Relaxed surfaces of Bi4Te3S3 (R3m)

Miller indices refer to the conventional cell with roughly a = 4.2 Å, c = 60.4 Å. A slab's termination, or an adsorbate's site, needn't be the most stable one. Unless it was free, the lattice is the bulk crystal's, which may come from another functional.

A (0001) slab (4 Bi, 3 S and 3 Te atoms), relaxed in r2SCAN+rVV10 with the first 4 atoms held:
10
Lattice="4.1967 0 0 -2.0984 3.6345 0 0 0 31.18" pbc="T T F"
Bi 0 0 12.579
S 0 2.423 13.912
Te 2.098 1.211 16.827
Bi 0 0 18.617
Te 0 0 7.229
Bi 0 2.423 9.03
S 2.098 1.211 10.798
S 0 2.423 20.381
Bi 2.098 1.211 22.142
Te 0 0 23.939

A (11-20) slab (24 Bi, 18 S and 18 Te atoms), relaxed in r2SCAN+rVV10 with the first 20 atoms held:
60
Lattice="7.269 0 0 2.423 19.8775 0 0 0 24.9518" pbc="T T F"
Bi 7.269 0.105 11.427
S 2.423 1.438 11.427
Te 4.846 4.352 11.427
Bi 7.269 6.143 11.427
S 2.423 7.933 11.427
Bi 4.846 9.667 11.427
Te 7.269 11.476 11.427
Te 2.423 14.633 11.427
Bi 4.846 16.436 11.427
S 7.269 18.221 11.427
Bi 3.634 0.105 13.525
S 6.057 1.438 13.525
Te 1.211 4.352 13.525
Bi 3.634 6.143 13.525
S 6.057 7.933 13.525
Bi 1.211 9.667 13.525
Te 3.634 11.476 13.525
Te 6.057 14.633 13.525
Bi 8.48 16.436 13.525
S 3.634 18.221 13.525
Te 4.732 4.566 6.946
Te 7.447 11.365 6.966
Te 2.323 14.896 6.953
Bi 7.123 6.193 7.147
Bi 5.046 9.733 7.145
Bi 4.722 16.507 7.2
Bi 0.268 0.265 7.404
S 2.451 1.52 7.381
S 2.466 7.96 7.352
S 7.3 18.293 7.419
S 6.088 7.968 8.82
S 3.736 18.23 8.967
Bi 3.535 6.195 9.086
Bi 1.364 9.686 9.073
Bi 8.389 16.478 9.108
Bi 3.829 0.115 9.166
Te 1.107 4.458 9.155
Te 3.79 11.453 9.162
Te 5.976 14.71 9.159
S 6.244 1.521 9.29
S 2.61 1.521 15.662
Bi 0.195 0.115 15.786
Te 4.741 4.458 15.797
Te 7.424 11.453 15.789
Te 2.342 14.71 15.793
Bi 4.754 16.478 15.844
Bi 7.17 6.195 15.866
Bi 4.999 9.686 15.879
S 7.371 18.23 15.985
S 2.453 7.968 16.131
Bi 3.903 0.265 17.547
S 3.665 18.293 17.533
S 6.085 1.52 17.571
S 6.101 7.96 17.6
Bi 3.488 6.193 17.805
Bi 1.411 9.733 17.806
Bi 8.356 16.507 17.752
Te 1.097 4.566 18.006
Te 3.812 11.365 17.986
Te 5.958 14.896 17.999

A (0001) slab (4 Bi, 3 S and 3 Te atoms), relaxed in r2SCAN+rVV10 with the first 4 atoms held:
10
Lattice="4.1967 0 0 -2.0984 3.6345 0 0 0 31.4231" pbc="T T F"
Bi 0 0 12.545
Te 0 2.423 14.353
Te 2.098 1.211 17.511
Bi 0 0 19.313
Te 0 0 7.229
Bi 0 2.423 9.024
S 2.098 1.211 10.787
S 0 2.423 21.073
Bi 2.098 1.211 22.865
S 0 0 24.182

A (1 0 -1 10) slab (16 Bi, 12 S and 12 Te atoms), relaxed in r2SCAN+rVV10 with the first 20 atoms held:
40
Lattice="4.1967 0 0 0 23.2785 0 0 0 24.4309" pbc="T T F"
Te 2.098 1.777 10.333
Bi 0 3.946 10.43
S 2.098 6.101 10.536
Te 0 13.124 10.512
Bi 2.098 15.283 10.614
Bi 0 8.236 10.653
S 0 17.443 10.717
Bi 2.098 19.554 10.849
Te 0 21.729 10.942
S 2.098 10.005 10.994
Te 0 3.668 13.437
Bi 2.098 5.838 13.533
S 0 7.992 13.639
Te 2.098 15.015 13.615
Bi 0 17.175 13.718
Bi 2.098 10.127 13.757
S 2.098 19.334 13.82
Te 2.098 0.342 14.046
Bi 0 21.445 13.952
S 0 11.896 14.097
Te 0 23.152 7.057
Te 2.098 11.164 7.243
Bi 2.098 1.855 7.353
Bi 0 13.146 7.529
S 0 4.409 7.651
S 2.098 15.604 7.794
Bi 2.098 6.29 7.862
Te 2.098 19.768 7.915
Bi 0 17.472 8.019
S 0 8.188 8.082
Bi 0 7.863 16.331
Te 2.098 5.595 16.46
S 2.098 9.748 16.532
Bi 2.098 19.282 16.523
Bi 0 12.103 16.739
Te 0 17.017 16.657
S 0 21.203 16.756
S 2.098 13.686 16.88
Bi 2.098 0.333 17.011
Te 0 2.343 17.26

A (10-17) slab (16 Bi, 12 S and 12 Te atoms), relaxed in r2SCAN+rVV10 with the first 16 atoms held:
40
Lattice="4.1967 0 0 -2.0984 21.611 0 0 0 27.8612" pbc="T T F"
S 0 6.346 11.396
Bi 2.098 8.417 11.83
Te 2.098 13.935 12.11
Te 0 10.555 12.235
Bi 0 16.068 12.517
S 2.098 18.185 12.931
Bi 0 20.281 13.354
S 0 0.372 13.945
Te 2.098 3.528 13.916
Bi 0 5.65 14.328
S 2.098 7.772 14.739
Bi 0 9.843 15.173
Te 0 15.361 15.453
Te 2.098 11.981 15.578
Bi 2.098 17.494 15.86
S 0 19.611 16.274
Te 2.098 0.455 7.084
Bi 0 2.4 7.631
S 2.098 4.806 8.204
Te 0 12.525 8.587
Bi 0 6.692 8.748
Te 2.098 8.966 8.927
Bi 2.098 14.441 9.171
S 0 16.946 9.83
Bi 2.098 18.768 10.29
Te 0 1.965 10.568
S 0 20.621 10.809
Bi 2.098 4.069 10.899
Bi 0 0.212 16.739
S 2.098 1.909 17.224
Te 0 5.081 17.199
Bi 2.098 7.338 17.406
S 0 9.207 17.908
Bi 2.098 11.558 18.512
Te 2.098 16.884 18.738
Bi 0 19.146 18.905
Te 0 13.515 19.034
S 2.098 21.021 19.386
Bi 2.098 1.737 19.88
S 0 3.278 20.237
